Relaxed structures: Pbcm CaNb2O4(011) on Pna21 MgSiN2(100)

1 cell of CaNb2O4(011) on 2 of MgSiN2(100), with [100] along [001]; the film is strained by −1.5% and −2.6% in the plane and +1.6% along its normal. The learned potential PET-MAD placed the film on the substrate, for up to three pairs of terminations. DFT then relaxed up to 6 Å on each side of the interface, with the rest of the substrate held and the rest of the film rigid, and the same atoms of each slab alone.

The interface (18 Ca, 28 Mg, 56 N, 36 Nb, 72 O and 28 Si atoms), relaxed in r2SCAN+rVV10:
238
Lattice="4.9739 0 0 0 12.8906 0 0 0 56" pbc="T T F"
N 0.395 5.487 7.056
Mg 2.405 5.611 7.103
N 0.395 11.932 7.056
Mg 2.405 12.056 7.103
N 0.695 2.598 7.404
N 0.695 9.043 7.404
Si 2.312 2.469 7.618
Si 2.312 8.914 7.618
N 3.196 3.856 7.847
N 3.196 10.301 7.847
Si 4.957 4.114 7.909
Si 4.957 10.56 7.909
Mg 4.969 0.757 7.955
Mg 4.969 7.202 7.955
N 2.885 0.973 8.153
N 2.885 7.418 8.153
N 0.364 4.202 9.676
N 0.364 10.648 9.676
Si 2.409 0.785 9.883
Mg 2.485 4.057 9.853
Si 2.409 7.231 9.883
Mg 2.485 10.502 9.853
N 0.696 0.611 9.969
N 0.696 7.056 9.969
N 3.193 5.838 10.498
N 3.193 12.283 10.498
Si 4.924 5.625 10.592
Si 4.924 12.07 10.592
Mg 4.971 2.423 10.656
Mg 4.971 8.868 10.656
N 2.866 2.216 10.788
N 2.866 8.662 10.788
N 0.383 5.444 12.284
N 0.383 11.889 12.284
Mg 2.485 5.654 12.415
Mg 2.485 12.099 12.415
Si 2.422 2.414 12.487
Si 2.422 8.859 12.487
N 0.694 2.606 12.599
N 0.694 9.052 12.599
N 3.18 3.839 13.114
N 3.18 10.284 13.114
Si 4.909 4.031 13.226
Si 4.909 10.476 13.226
Mg 4.971 0.792 13.298
Mg 4.971 7.237 13.298
N 2.87 1.001 13.43
N 2.87 7.447 13.43
N 0.383 4.224 14.914
N 0.383 10.669 14.914
Mg 2.485 4.014 15.046
Mg 2.485 10.46 15.046
Si 2.422 0.809 15.117
Si 2.422 7.254 15.117
N 0.694 0.616 15.23
N 0.694 7.061 15.23
N 3.18 5.829 15.744
N 3.18 12.274 15.744
Mg 4.971 2.431 15.928
Si 4.909 5.637 15.857
Mg 4.971 8.876 15.928
Si 4.909 12.082 15.857
N 2.87 2.221 16.06
N 2.87 8.667 16.06
N 0.383 5.444 17.544
N 0.383 11.889 17.544
Si 2.422 2.414 17.748
Mg 2.485 5.654 17.676
Si 2.422 8.859 17.748
Mg 2.485 12.099 17.676
N 0.694 2.606 17.86
N 0.694 9.052 17.86
N 3.18 3.839 18.374
N 3.18 10.284 18.374
Si 4.909 4.031 18.487
Si 4.909 10.476 18.487
Mg 4.971 0.792 18.559
Mg 4.971 7.237 18.559
N 2.87 1.001 18.69
N 2.87 7.447 18.69
N 0.378 4.253 20.186
N 0.376 10.68 20.189
Mg 2.495 4.008 20.349
Mg 2.474 10.493 20.283
Si 2.421 0.814 20.381
Si 2.421 7.226 20.357
N 0.689 0.615 20.479
N 0.694 7.078 20.496
N 3.172 5.849 21.05
N 3.159 12.26 21.018
Si 4.901 5.655 21.146
Mg 0.013 8.883 21.144
Si 4.885 12.117 21.115
Mg 4.966 2.432 21.19
N 2.898 8.675 21.246
N 2.883 2.205 21.291
N 0.34 11.946 22.828
N 0.377 5.53 22.857
Si 2.468 8.752 22.884
Si 2.492 2.353 23.039
Mg 2.467 12.151 23.004
N 0.772 2.651 23.059
Mg 2.455 5.626 23.051
N 0.729 9.095 23.129
N 3.254 3.827 23.487
Si 4.912 4.021 23.678
N 3.13 10.197 23.657
Si 4.833 10.537 23.662
Mg 4.929 7.293 23.914
Mg 0.049 0.977 23.972
N 2.878 0.961 23.959
N 2.714 7.489 24.029
Nb 1.636 9.437 25.206
O 0.034 8.208 25.757
O 0.082 1.723 25.851
O 2.437 11.18 26.005
O 2.221 4.68 26.122
Ca 3.123 0.56 26.267
Ca 3.157 6.748 26.329
Nb 0.673 3.458 26.4
Nb 4.12 10.001 26.474
O 2.406 8.835 27.07
O 2.24 2.395 27.212
O 4.639 5.188 27.192
O 4.832 11.793 27.267
Nb 1.555 10.677 27.796
Nb 3.01 4.113 27.874
O 4.68 2.997 28.312
O 4.871 9.497 28.316
O 2.227 5.961 28.561
O 2.349 12.438 28.616
Ca 1.292 1.585 29.1
Nb 0.531 4.782 29.124
Nb 4.02 11.243 29.138
Ca 1.349 7.966 29.155
O 2.353 10.021 29.687
O 2.211 3.62 29.765
O 4.71 6.593 29.92
O 4.833 0.091 29.96
Nb 3.054 5.445 30.462
Nb 1.506 11.802 30.499
O 4.696 4.251 31.007
O 4.819 10.65 31.028
O 2.314 0.75 31.198
O 2.213 7.225 31.257
Ca 3.212 2.757 31.835
Nb 0.547 6.013 31.804
Ca 3.213 9.275 31.778
Nb 4.002 12.459 31.802
O 2.217 4.806 32.35
O 2.316 11.281 32.41
O 4.815 1.377 32.574
O 4.694 7.779 32.599
Nb 1.499 0.241 33.112
Nb 3.053 6.593 33.155
O 4.712 5.458 33.689
O 4.834 11.947 33.666
O 2.336 2.03 33.914
O 2.235 8.446 33.859
Ca 1.341 4.08 34.44
Nb 4.006 0.819 34.463
Nb 0.551 7.266 34.463
Ca 1.338 10.452 34.495
O 2.339 12.502 35.009
O 2.241 6.087 35.069
O 4.708 9.075 35.237
O 4.829 2.585 35.256
Nb 1.499 1.4 35.814
Nb 3.054 7.938 35.772
O 4.819 0.262 36.348
O 4.696 6.754 36.327
O 2.314 3.252 36.518
O 2.213 9.727 36.577
Nb 4.002 2.071 37.122
Nb 0.547 8.516 37.124
Ca 3.213 11.777 37.098
Ca 3.212 5.26 37.155
O 2.316 0.893 37.73
O 2.217 7.309 37.67
O 4.815 3.88 37.894
O 4.694 10.282 37.919
Nb 1.499 2.743 38.432
Nb 3.053 9.096 38.475
O 4.834 1.559 38.986
O 4.712 7.961 39.009
O 2.336 4.532 39.234
O 2.235 10.949 39.179
Ca 1.338 0.064 39.815
Nb 4.006 3.322 39.783
Ca 1.341 6.583 39.76
Nb 0.551 9.769 39.783
O 2.339 2.114 40.329
O 2.241 8.589 40.389
O 4.829 5.088 40.576
O 4.708 11.577 40.557
Nb 1.499 3.902 41.134
Nb 3.054 10.441 41.092
O 4.696 9.256 41.647
O 4.819 2.764 41.668
O 2.314 5.755 41.838
O 2.213 12.23 41.897
Ca 3.213 1.389 42.418
Nb 4.002 4.574 42.442
Nb 0.547 11.018 42.444
Ca 3.212 7.762 42.475
O 2.217 9.811 42.99
O 2.316 3.396 43.05
O 4.815 6.383 43.214
O 4.694 12.784 43.239
Nb 1.492 5.236 43.748
Nb 3.056 11.593 43.8
O 4.816 4.048 44.289
O 4.705 10.448 44.338
O 2.222 0.54 44.476
O 2.338 7.012 44.567
Ca 1.321 2.561 45.07
Nb 3.999 5.787 45.093
Ca 1.343 9.07 45.072
Nb 0.541 12.265 45.119
O 2.345 4.59 45.654
O 2.236 11.077 45.733
O 4.675 1.199 45.927
O 4.827 7.552 45.914
Nb 3.005 0.05 46.371
Nb 1.51 6.346 46.451
O 2.177 1.852 47.048
O 4.803 5.22 46.991
O 4.666 11.873 47.091
O 2.267 8.217 47.233
Nb 0.666 0.703 47.739
Nb 4.013 7.038 47.73
Ca 3.368 3.63 47.829
Ca 3.166 10.313 47.947
O 2.173 12.415 48.233
O 2.379 5.894 48.403
O 4.846 2.096 48.655
O 4.761 8.789 48.728
Nb 1.261 7.561 48.958

The strained slab of Pbcm CaNb2O4(011) alone (18 Ca, 36 Nb and 72 O atoms), relaxed in r2SCAN+rVV10:
126
Lattice="4.9739 0 0 0 12.8906 0 0 0 38.4" pbc="T T F"
Nb 1.332 9.451 7.335
O 4.809 2.09 7.595
O 4.861 8.255 7.674
O 2.359 11.196 7.982
O 2.21 4.625 8.114
Ca 3.36 0.539 8.447
Ca 3.197 6.745 8.408
Nb 0.648 3.436 8.567
Nb 3.975 10.027 8.574
O 2.285 8.854 9.118
O 4.667 5.203 9.248
O 2.161 2.313 9.281
O 4.767 11.842 9.328
Nb 3.021 4.1 9.934
Nb 1.484 10.695 9.872
O 4.704 2.954 10.396
O 4.808 9.485 10.406
O 2.24 5.974 10.602
O 2.315 12.449 10.684
Nb 0.545 4.785 11.204
Ca 1.327 7.979 11.236
Nb 3.974 11.245 11.221
Ca 1.316 1.594 11.253
O 2.224 3.616 11.847
O 2.312 10.027 11.759
O 4.809 0.099 12.032
O 4.704 6.596 11.992
Nb 3.05 5.447 12.526
Nb 1.478 11.803 12.574
O 4.681 4.25 13.082
O 4.804 10.649 13.104
O 2.3 0.749 13.273
O 2.198 7.224 13.332
Ca 3.198 2.756 13.911
Nb 0.532 6.012 13.88
Ca 3.199 9.274 13.853
Nb 3.988 12.458 13.877
O 2.203 4.805 14.426
O 2.302 11.28 14.486
O 4.801 1.377 14.65
O 4.679 7.778 14.674
Nb 1.485 0.24 15.187
Nb 3.038 6.592 15.23
O 4.82 11.946 15.741
O 4.698 5.457 15.764
O 2.22 8.445 15.934
O 2.321 2.029 15.99
Nb 3.991 0.818 16.538
Ca 1.326 4.079 16.515
Nb 0.536 7.265 16.538
Ca 1.324 10.451 16.57
O 2.227 6.085 17.144
O 2.325 12.501 17.085
O 4.814 2.584 17.331
O 4.693 9.074 17.312
Nb 3.04 7.937 17.848
Nb 1.484 1.399 17.889
O 4.804 0.261 18.424
O 4.681 6.753 18.402
O 2.3 3.252 18.593
O 2.198 9.726 18.652
Nb 3.988 2.07 19.197
Ca 3.198 5.259 19.231
Nb 0.532 8.515 19.2
Ca 3.199 11.776 19.173
O 2.203 7.308 19.746
O 2.302 0.892 19.806
O 4.801 3.879 19.97
O 4.679 10.281 19.994
Nb 1.485 2.742 20.507
Nb 3.038 9.095 20.55
O 4.82 1.558 21.061
O 4.698 7.96 21.084
O 2.321 4.531 21.31
O 2.22 10.948 21.254
Ca 1.326 6.582 21.835
Ca 1.324 0.063 21.89
Nb 3.991 3.321 21.858
Nb 0.536 9.768 21.858
O 2.325 2.113 22.405
O 2.227 8.588 22.464
O 4.693 11.576 22.632
O 4.814 5.087 22.651
Nb 1.484 3.901 23.209
Nb 3.04 10.44 23.168
O 4.804 2.763 23.744
O 4.681 9.255 23.722
O 2.3 5.754 23.913
O 2.198 12.229 23.972
Ca 3.199 1.388 24.493
Nb 3.988 4.573 24.517
Nb 0.532 11.017 24.52
Ca 3.198 7.761 24.551
O 2.302 3.395 25.126
O 2.203 9.81 25.066
O 4.801 6.382 25.29
O 4.679 12.784 25.314
Nb 1.477 5.235 25.823
Nb 3.041 11.592 25.876
O 4.802 4.047 26.364
O 4.69 10.447 26.414
O 2.208 0.539 26.551
O 2.323 7.011 26.643
Ca 1.306 2.559 27.146
Ca 1.329 9.069 27.147
Nb 3.985 5.786 27.169
Nb 0.526 12.264 27.195
O 2.33 4.589 27.729
O 2.221 11.076 27.809
O 4.66 1.198 28.003
O 4.813 7.551 27.99
Nb 2.991 0.049 28.447
Nb 1.496 6.346 28.527
O 2.163 1.851 29.124
O 4.789 5.219 29.066
O 4.651 11.872 29.167
O 2.252 8.216 29.309
Nb 0.651 0.702 29.814
Nb 3.998 7.037 29.805
Ca 3.354 3.629 29.905
Ca 3.152 10.312 30.023
O 2.159 12.414 30.308
O 2.365 5.893 30.478
O 4.832 2.095 30.731
O 4.746 8.788 30.804
Nb 1.246 7.56 31.033

The interface (18 Ca, 28 Mg, 56 N, 36 Nb, 72 O and 28 Si atoms), relaxed in r2SCAN+rVV10:
238
Lattice="4.9739 0 0 0 12.8906 0 0 0 56" pbc="T T F"
N 0.395 5.487 6.667
Mg 2.405 5.611 6.714
N 0.395 11.932 6.667
Mg 2.405 12.056 6.714
N 0.695 2.598 7.014
N 0.695 9.043 7.014
Si 2.312 2.469 7.229
Si 2.312 8.914 7.229
N 3.196 3.856 7.458
Si 4.957 4.114 7.52
N 3.196 10.301 7.458
Si 4.957 10.56 7.52
Mg 4.969 0.757 7.566
Mg 4.969 7.202 7.566
N 2.885 0.973 7.764
N 2.885 7.418 7.764
N 0.364 4.202 9.287
N 0.364 10.648 9.287
Si 2.409 0.785 9.494
Mg 2.485 4.057 9.464
Si 2.409 7.231 9.494
Mg 2.485 10.502 9.464
N 0.696 0.611 9.58
N 0.696 7.056 9.58
N 3.193 5.838 10.109
N 3.193 12.283 10.109
Si 4.924 5.625 10.203
Si 4.924 12.07 10.203
Mg 4.971 2.423 10.267
Mg 4.971 8.868 10.267
N 2.866 2.216 10.399
N 2.866 8.662 10.399
N 0.383 5.444 11.894
N 0.383 11.889 11.894
Mg 2.485 5.654 12.026
Mg 2.485 12.099 12.026
Si 2.422 2.414 12.098
Si 2.422 8.859 12.098
N 0.694 2.606 12.21
N 0.694 9.052 12.21
N 3.18 3.839 12.725
N 3.18 10.284 12.725
Si 4.909 4.031 12.837
Si 4.909 10.476 12.837
Mg 4.971 0.792 12.909
Mg 4.971 7.237 12.909
N 2.87 1.001 13.04
N 2.87 7.447 13.04
N 0.383 4.224 14.525
N 0.383 10.669 14.525
Si 2.422 0.809 14.728
Mg 2.485 4.014 14.657
Si 2.422 7.254 14.728
Mg 2.485 10.46 14.657
N 0.694 0.616 14.841
N 0.694 7.061 14.841
N 3.18 5.829 15.355
N 3.18 12.274 15.355
Mg 4.971 2.431 15.539
Si 4.909 5.637 15.468
Mg 4.971 8.876 15.539
Si 4.909 12.082 15.468
N 2.87 2.221 15.671
N 2.87 8.667 15.671
N 0.383 5.444 17.155
N 0.383 11.889 17.155
Mg 2.485 5.654 17.287
Mg 2.485 12.099 17.287
Si 2.422 2.414 17.358
Si 2.422 8.859 17.358
N 0.694 2.606 17.471
N 0.694 9.052 17.471
N 3.18 3.839 17.985
N 3.18 10.284 17.985
Si 4.909 4.031 18.098
Si 4.909 10.476 18.098
Mg 4.971 0.792 18.169
Mg 4.971 7.237 18.169
N 2.87 1.001 18.301
N 2.87 7.447 18.301
N 0.38 4.241 19.812
N 0.383 10.677 19.774
Mg 2.479 10.482 19.901
Si 2.421 0.834 19.995
Mg 2.508 4.009 19.98
Si 2.429 7.21 19.975
N 0.682 0.658 20.086
N 0.702 7.053 20.108
N 3.163 12.277 20.593
N 3.183 5.842 20.69
Mg 0.02 8.856 20.742
Si 4.889 12.122 20.651
Si 4.914 5.644 20.794
N 2.898 8.658 20.848
Mg 0.009 2.479 20.868
N 2.871 2.199 20.977
N 0.376 11.919 22.308
N 0.397 5.508 22.509
Si 2.476 8.799 22.491
Mg 2.46 12.147 22.575
Mg 2.499 5.649 22.725
N 0.739 9.095 22.73
Si 2.508 2.374 22.751
N 0.766 2.599 22.844
N 3.128 10.272 23.134
Si 4.819 10.529 23.135
N 3.26 3.829 23.196
Mg 4.953 0.802 23.273
Si 4.924 4.048 23.472
Mg 0.041 7.336 23.572
N 2.948 0.933 23.665
N 2.793 7.581 23.701
O 0.321 10.866 24.669
Nb 1.868 9.453 24.941
O 0.247 8.244 25.454
O 2.468 4.867 25.831
O 2.696 11.157 25.773
Ca 3.225 0.417 25.999
Nb 0.976 3.749 26.114
Ca 3.448 6.858 26.062
Nb 4.352 10.02 26.317
O 2.365 2.408 26.75
O 2.647 8.845 26.836
O 4.934 5.329 27.002
O 0.116 11.863 27.079
Nb 3.31 4.149 27.571
Nb 1.816 10.678 27.591
O 0.016 3.009 27.904
O 0.174 9.495 28.15
O 2.518 5.974 28.322
O 2.62 12.467 28.368
Ca 1.571 1.599 28.823
Nb 0.824 4.785 28.876
Ca 1.633 7.976 28.924
Nb 4.293 11.261 28.922
O 2.513 3.595 29.473
O 2.629 10.03 29.471
O 0.144 0.12 29.729
O 0.026 6.581 29.686
Nb 3.341 5.434 30.209
Nb 1.785 11.814 30.265
O 0.007 4.249 30.767
O 0.13 10.648 30.789
O 2.599 0.748 30.958
O 2.498 7.222 31.017
Ca 3.498 9.272 31.538
Ca 3.497 2.755 31.596
Nb 0.831 6.011 31.565
Nb 4.287 12.457 31.562
O 2.502 4.804 32.111
O 2.601 11.279 32.171
O 0.126 1.375 32.335
O 0.004 7.777 32.359
Nb 1.784 0.238 32.872
Nb 3.337 6.591 32.915
O 0.023 5.456 33.45
O 0.145 11.945 33.427
O 2.519 8.444 33.619
O 2.62 2.027 33.675
Nb 4.291 0.817 34.223
Ca 1.625 4.078 34.2
Nb 0.835 7.264 34.224
Ca 1.623 10.45 34.255
O 2.526 6.084 34.83
O 2.624 12.5 34.77
O 0.139 2.583 35.017
O 0.018 9.072 34.997
Nb 3.339 7.936 35.533
Nb 1.783 1.397 35.574
O 0.13 0.26 36.109
O 0.007 6.751 36.087
O 2.599 3.25 36.278
O 2.498 9.725 36.337
Nb 4.287 2.069 36.882
Ca 3.497 5.257 36.916
Nb 0.831 8.514 36.885
Ca 3.498 11.775 36.858
O 2.502 7.306 37.431
O 2.601 0.891 37.491
O 0.126 3.878 37.655
O 0.004 10.28 37.679
Nb 1.784 2.741 38.192
Nb 3.337 9.093 38.235
O 0.145 1.557 38.747
O 0.023 7.958 38.77
O 2.519 10.947 38.939
O 2.62 4.53 38.995
Nb 4.291 3.32 39.543
Ca 1.625 6.58 39.52
Nb 0.835 9.767 39.544
Ca 1.623 0.062 39.575
O 2.624 2.112 40.09
O 2.526 8.587 40.15
O 0.139 5.085 40.337
O 0.018 11.575 40.317
Nb 1.783 3.9 40.894
Nb 3.339 10.439 40.853
O 0.13 2.762 41.429
O 0.007 9.254 41.407
O 2.599 5.753 41.598
O 2.498 12.227 41.657
Ca 3.498 1.387 42.178
Nb 4.287 4.571 42.202
Ca 3.497 7.76 42.236
Nb 0.831 11.016 42.205
O 2.601 3.393 42.811
O 2.502 9.809 42.751
O 0.126 6.38 42.975
O 0.004 12.782 42.999
Nb 1.771 5.23 43.504
Nb 3.338 11.593 43.563
O 0.127 4.038 44.052
O 0.018 10.443 44.09
O 2.518 0.539 44.284
O 2.608 7.018 44.326
Ca 1.603 2.547 44.849
Nb 4.275 5.79 44.849
Nb 0.822 12.242 44.848
Ca 1.618 9.06 44.867
O 2.619 4.576 45.405
O 2.523 11.078 45.491
O 0.024 1.177 45.722
O 0.125 7.542 45.691
Nb 3.338 0.053 46.216
Nb 1.784 6.339 46.2
O 0.116 5.172 46.714
O 4.97 11.75 46.764
O 2.409 1.899 46.951
O 2.591 8.159 47.082
Nb 1.048 0.486 47.439
Ca 3.512 3.776 47.497
Nb 4.276 6.971 47.523
Ca 3.51 10.226 47.631
O 2.631 5.824 48.095
O 2.503 12.264 48.086
O 0.152 8.769 48.336
Nb 1.477 7.398 48.812
O 0.082 6.292 49.348

The strained slab of Pbcm CaNb2O4(011) alone (18 Ca, 36 Nb and 72 O atoms), relaxed in r2SCAN+rVV10:
126
Lattice="4.9739 0 0 0 12.8906 0 0 0 38.4" pbc="T T F"
O 0.151 10.735 6.733
Nb 1.497 9.588 7.304
O 0.194 8.245 7.774
O 2.398 4.831 8.041
O 2.553 11.263 8.042
Ca 3.5 6.839 8.458
Nb 4.178 10.068 8.499
Ca 3.41 0.382 8.584
Nb 0.988 3.659 8.647
O 2.291 2.262 9.14
O 2.539 8.89 9.104
O 4.963 5.33 9.366
O 0.028 11.881 9.362
Nb 3.362 4.108 9.833
Nb 1.713 10.705 9.883
O 0.008 3.009 10.421
O 0.067 9.502 10.386
O 2.524 5.975 10.608
O 2.567 12.468 10.69
Ca 1.567 1.614 11.245
Nb 0.82 4.8 11.229
Ca 1.572 7.989 11.199
Nb 4.226 11.244 11.22
O 2.519 3.612 11.799
O 2.559 10.029 11.763
O 0.092 0.105 12.034
O 4.972 6.589 12.006
Nb 3.311 5.444 12.518
Nb 1.734 11.809 12.578
O 4.943 4.253 13.083
O 0.092 10.652 13.105
O 2.561 0.752 13.274
O 2.46 7.227 13.333
Ca 3.459 2.76 13.912
Nb 0.793 6.016 13.881
Ca 3.46 9.277 13.854
Nb 4.249 12.461 13.878
O 2.464 4.809 14.427
O 2.563 11.284 14.487
O 0.088 1.38 14.651
O 4.94 7.782 14.675
Nb 1.746 0.243 15.188
Nb 3.3 6.596 15.231
O 0.107 11.95 15.743
O 4.959 5.46 15.766
O 2.482 8.449 15.935
O 2.582 2.032 15.991
Nb 4.253 0.822 16.54
Ca 1.587 4.082 16.516
Nb 0.797 7.269 16.54
Ca 1.585 10.455 16.572
O 2.488 6.089 17.145
O 2.586 12.504 17.086
O 0.102 2.587 17.333
O 4.954 9.077 17.313
Nb 3.301 7.941 17.849
Nb 1.745 1.402 17.89
O 0.092 0.264 18.425
O 4.943 6.756 18.403
O 2.561 3.255 18.594
O 2.46 9.73 18.653
Nb 4.249 2.074 19.198
Ca 3.459 5.262 19.232
Nb 0.793 8.518 19.201
Ca 3.46 11.78 19.174
O 2.464 7.311 19.747
O 2.563 0.895 19.807
O 0.088 3.882 19.971
O 4.94 10.284 19.995
Nb 1.746 2.746 20.508
Nb 3.3 9.098 20.551
O 0.107 1.562 21.063
O 4.959 7.963 21.086
O 2.582 4.535 21.311
O 2.482 10.951 21.255
Ca 1.587 6.585 21.836
Ca 1.585 0.067 21.892
Nb 4.253 3.324 21.86
Nb 0.797 9.771 21.86
O 2.586 2.116 22.406
O 2.488 8.591 22.466
O 4.954 11.58 22.633
O 0.102 5.09 22.653
Nb 1.745 3.905 23.21
Nb 3.301 10.443 23.169
O 0.092 2.767 23.745
O 4.943 9.259 23.723
O 2.561 5.757 23.914
O 2.46 12.232 23.973
Ca 3.46 1.392 24.494
Nb 4.249 4.576 24.518
Nb 0.793 11.021 24.521
Ca 3.459 7.765 24.552
O 2.563 3.398 25.127
O 2.464 9.813 25.067
O 0.088 6.385 25.291
O 4.94 12.787 25.315
Nb 1.733 5.235 25.82
Nb 3.3 11.598 25.879
O 0.089 4.043 26.368
O 4.954 10.448 26.406
O 2.48 0.544 26.6
O 2.57 7.022 26.642
Ca 1.565 2.552 27.165
Nb 4.237 5.795 27.165
Ca 1.58 9.064 27.183
Nb 0.784 12.247 27.165
O 2.581 4.581 27.721
O 2.485 11.082 27.807
O 4.96 1.182 28.039
O 0.087 7.547 28.008
Nb 3.3 0.058 28.532
Nb 1.746 6.343 28.516
O 0.078 5.177 29.03
O 4.932 11.755 29.08
O 2.371 1.903 29.267
O 2.553 8.163 29.398
Nb 1.01 0.491 29.755
Ca 3.474 3.78 29.813
Nb 4.238 6.976 29.839
Ca 3.472 10.23 29.947
O 2.594 5.829 30.411
O 2.465 12.269 30.402
O 0.114 8.774 30.652
Nb 1.439 7.403 31.128
O 0.044 6.297 31.664
